Relaxed structures from a DFT study of the aqueous half-reaction [MoO2F3(OH)]²⁻ + e⁻ ⇌ [MoO2F3(OH)]³⁻

They can include metastable forms and fragments. Learned potentials proposed many of the starting structures.

A dissolved species (3 F, 1 H, 1 Mo and 3 O atoms, charge -3, doublet), relaxed in B3LYP-D4 in a continuum of water:
8
pbc="F F F"
Mo -0.386 0.066 -0.148
F 0.109 -1.744 0.85
F 0.561 0.724 1.66
F -2.193 -0.104 0.86
O -0.706 1.766 -0.489
O 1.49 0.045 -0.97
O -1.017 -0.936 -1.496
H 2.142 0.183 -0.267

A dissolved species (3 F, 1 H, 1 Mo and 3 O atoms, charge -3, doublet), relaxed in B3LYP-D4 in a continuum of water:
8
pbc="F F F"
Mo -0.3 0.009 -0.425
F -0.765 -1.943 -0.031
F -0.626 0.428 1.681
F 0.228 1.971 -0.651
O 0.486 -0.431 -1.957
O -2.02 0.412 -0.63
O 1.589 -0.32 0.541
H 1.409 -0.125 1.472

A dissolved species (3 F, 1 H, 1 Mo and 3 O atoms, charge -3, doublet), relaxed in B3LYP-D4 in a continuum of water:
8
pbc="F F F"
Mo 0.298 0.074 0.063
F -0.901 1.015 1.556
F 1.923 0.477 1.292
F -0.184 -1.518 1.407
O 0.453 1.677 -0.697
O 1.258 -1.107 -0.854
O -1.45 -0.367 -0.903
H -1.398 -0.252 -1.863

A dissolved species with 12 outer waters (3 F, 25 H, 1 Mo and 15 O atoms, charge -3, doublet), relaxed in B3LYP-D4 in a continuum of water:
44
pbc="F F F"
Mo 0.021 -0.126 0.621
F 0.501 -1.734 1.847
F 1.226 0.767 2.18
F -1.687 -0.072 1.81
O -0.315 1.531 0.115
O 1.772 -0.318 -0.383
O -0.756 -1.264 -0.522
H 2.525 -0.014 0.148
O -3.895 0.331 0.233
H -3.862 -0.563 -0.172
H -3.145 0.296 0.867
O 2.761 2.725 1.071
H 2.37 2.872 0.185
H 2.186 2.037 1.476
O -2.472 1.933 -1.571
H -1.662 1.911 -1.013
H -3.1 1.399 -1.03
O 2.76 -3.073 1.59
H 2.862 -3.069 0.614
H 1.877 -2.645 1.719
O -3.205 -2.263 -0.577
H -2.258 -1.94 -0.608
H -3.342 -2.777 -1.387
O 2.626 -2.721 -1.216
H 2.292 -1.814 -0.972
H 3.446 -2.562 -1.705
O 1.591 0.691 -2.9
H 1.743 0.301 -2.001
H 0.646 0.477 -3.068
O 3.588 -0.509 2.571
H 3.427 -1.413 2.229
H 2.719 -0.059 2.468
O 1.312 3.082 -1.414
H 0.638 2.633 -0.851
H 1.52 2.378 -2.068
O -1.304 3.601 1.598
H -0.933 2.85 1.075
H -2.094 3.866 1.105
O -1.124 -0.119 -2.999
H -1.659 0.641 -2.679
H -0.968 -0.625 -2.164
O -2.973 -2.435 2.257
H -2.471 -1.593 2.203
H -3.184 -2.611 1.32

A dissolved species with 12 outer waters (3 F, 25 H, 1 Mo and 15 O atoms, charge -2, singlet), relaxed in B3LYP-D4 in a continuum of water:
44
pbc="F F F"
Mo 0.326 -0.169 -0.502
F -1.582 0.771 -0.301
F 0.834 1.933 -0.21
F 0.096 0.528 -2.305
O 1.997 -0.498 -0.614
O 0.243 -0.182 1.427
O -0.42 -1.682 -0.826
H -0.645 -0.127 1.847
O 1.702 -3.495 1.322
H 1.867 -4.347 1.75
H 2.442 -2.917 1.629
O -3.538 0.338 -2.033
H -2.803 0.541 -1.403
H -4.226 0.99 -1.833
O 3.767 -1.824 2.132
H 4.2 -2.147 2.936
H 3.358 -0.955 2.39
O 1.125 3.65 -2.207
H 0.931 3.01 -1.48
H 0.333 3.646 -2.764
O -0.021 3.082 2.088
H 0.413 2.55 2.771
H 0.253 2.653 1.247
O -2.507 -2.586 0.874
H -1.73 -2.384 0.314
H -2.614 -1.776 1.414
O -2.825 -3.745 -3.139
H -3.48 -4.246 -3.646
H -3.358 -3.219 -2.491
O 3.319 2.317 0.74
H 3.354 3.237 1.04
H 2.43 2.222 0.328
O -2.47 -0.015 2.039
H -2.374 0.447 1.174
H -2.92 0.6 2.635
O 3.157 2.187 -3.402
H 3.792 2.816 -3.771
H 2.444 2.749 -3.014
O -4.224 -2.25 -1.3
H -4.031 -1.318 -1.56
H -3.691 -2.388 -0.482
O 2.527 0.522 2.737
H 1.655 0.289 2.336
H 2.893 1.192 2.116

A dissolved species with 12 outer waters (3 F, 25 H, 1 Mo and 15 O atoms, charge -2, singlet), relaxed in B3LYP-D4 in a continuum of water:
44
pbc="F F F"
Mo 0.059 1.35 -0.883
F -0.809 2.773 0.335
F 1.732 2.14 0.088
F 0.401 2.913 -2.009
O 1.125 0.282 -1.734
O -0.151 0.197 0.653
O -1.466 1.041 -1.634
H -0.75 0.44 1.422
O -1.786 -1.517 -2.875
H -1.735 -0.576 -2.613
H -0.872 -1.731 -3.177
O -1.55 0.705 2.849
H -2.492 0.902 2.626
H -1.139 1.578 3.049
O -1.315 -2.223 -0.195
H -1.51 -2.044 -1.145
H -0.875 -1.401 0.117
O 0.911 -2.035 -3.347
H 0.996 -2.686 -2.612
H 1.102 -1.183 -2.905
O -4.128 1.164 2.002
H -4.811 0.693 2.502
H -4.009 0.641 1.168
O 3.498 0.965 -3.114
H 3.945 0.122 -3.28
H 2.69 0.716 -2.62
O 1.089 -3.54 -0.974
H 0.251 -3.166 -0.621
H 1.781 -2.901 -0.68
O 1.873 -0.825 2.14
H 1.099 -0.498 1.612
H 1.525 -1.542 2.69
O 2.353 1.931 2.639
H 2.257 0.963 2.744
H 2.191 2.053 1.671
O -3.608 -0.227 -0.284
H -2.962 0.316 -0.782
H -3.094 -1.022 -0.053
O -0.176 3.111 2.924
H -0.385 3.103 1.962
H 0.73 2.726 2.963
O 2.917 -1.523 -0.348
H 2.415 -0.856 -0.856
H 2.679 -1.33 0.586

A dissolved species with 12 outer waters (3 F, 25 H, 1 Mo and 15 O atoms, charge -3, doublet), relaxed in B3LYP-D4 in a continuum of water:
44
pbc="F F F"
Mo 1.31 2.559 -1.73
F 0.283 0.709 -1.419
F 1.165 2.152 -3.748
F -0.839 3.078 -1.846
O 2.834 1.678 -1.62
O 1.601 4.271 -2.075
O 1.182 2.896 0.285
H 0.429 2.445 0.713
O 2.807 -0.741 1.358
H 1.83 -0.857 1.465
H 3.2 -1.338 2.012
O -2.084 3.027 -4.115
H -1.617 3.032 -3.234
H -2.993 3.3 -3.919
O -0.347 -2.711 3.79
H 0.446 -2.887 4.32
H -0.454 -3.508 3.218
O -0.669 -4.768 1.977
H 0.135 -5.342 1.903
H -1.413 -5.375 2.112
O -0.7 4.903 -5.588
H -1.205 5.051 -6.401
H -1.229 4.238 -5.082
O -0.882 1.525 1.837
H -0.832 1.774 2.771
H -0.57 0.584 1.792
O -2.248 0.005 -1.406
H -1.285 0.237 -1.444
H -2.627 0.781 -0.946
O -0.9 -2.91 -0.059
H -0.817 -3.647 0.592
H -0.304 -3.145 -0.786
O 1.633 -6.218 1.748
H 1.578 -6.912 1.072
H 1.865 -6.692 2.563
O -2.677 2.504 -0.045
H -2.001 2.783 -0.712
H -2.133 2.174 0.703
O 0.093 -1.002 1.666
H -0.036 -1.531 2.49
H -0.258 -1.592 0.955
O 3.171 2.025 1.853
H 3.109 1.055 1.721
H 2.453 2.387 1.259

A dissolved species with 12 outer waters (3 F, 25 H, 1 Mo and 15 O atoms, charge -3, doublet), relaxed in B3LYP-D4 in a continuum of water:
44
pbc="F F F"
Mo 0.122 -0.675 0.434
F 1.633 -1.902 1.338
F -1.332 -1.808 1.318
F 0.247 0.103 2.396
O 0.191 -1.729 -0.946
O -1.088 0.639 0.028
O 1.628 0.578 -0.066
H 2.49 0.222 0.198
O 1.59 1.23 -2.692
H 0.614 1.259 -2.818
H 1.668 1.057 -1.718
O 1.753 3.202 0.663
H 0.789 3.374 0.766
H 1.758 2.268 0.335
O 2.247 -1.515 -2.793
H 1.497 -1.751 -2.205
H 2.111 -0.547 -2.915
O 2.033 1.956 3.201
H 1.407 1.237 2.958
H 2.039 2.512 2.391
O -1.451 -1.592 -3.15
H -0.865 -1.711 -2.366
H -0.909 -1.871 -3.903
O 3.771 -1.946 -0.37
H 3.34 -1.767 -1.232
H 3.024 -1.974 0.267
O -3.513 0.887 1.019
H -3.922 1.647 0.58
H -2.609 0.784 0.587
O -1.233 1.183 -2.625
H -1.387 0.272 -2.956
H -1.198 1.054 -1.64
O -3.89 -1.856 0.527
H -2.947 -1.958 0.79
H -4.015 -0.889 0.63
O -1.01 3.198 0.864
H -1.258 3.016 1.789
H -1.008 2.282 0.47
O 1.165 -4.488 0.901
H 1.33 -3.529 1.067
H 0.658 -4.502 0.076
O -1.845 1.612 3.241
H -1.084 1.051 2.968
H -2.543 1.384 2.592
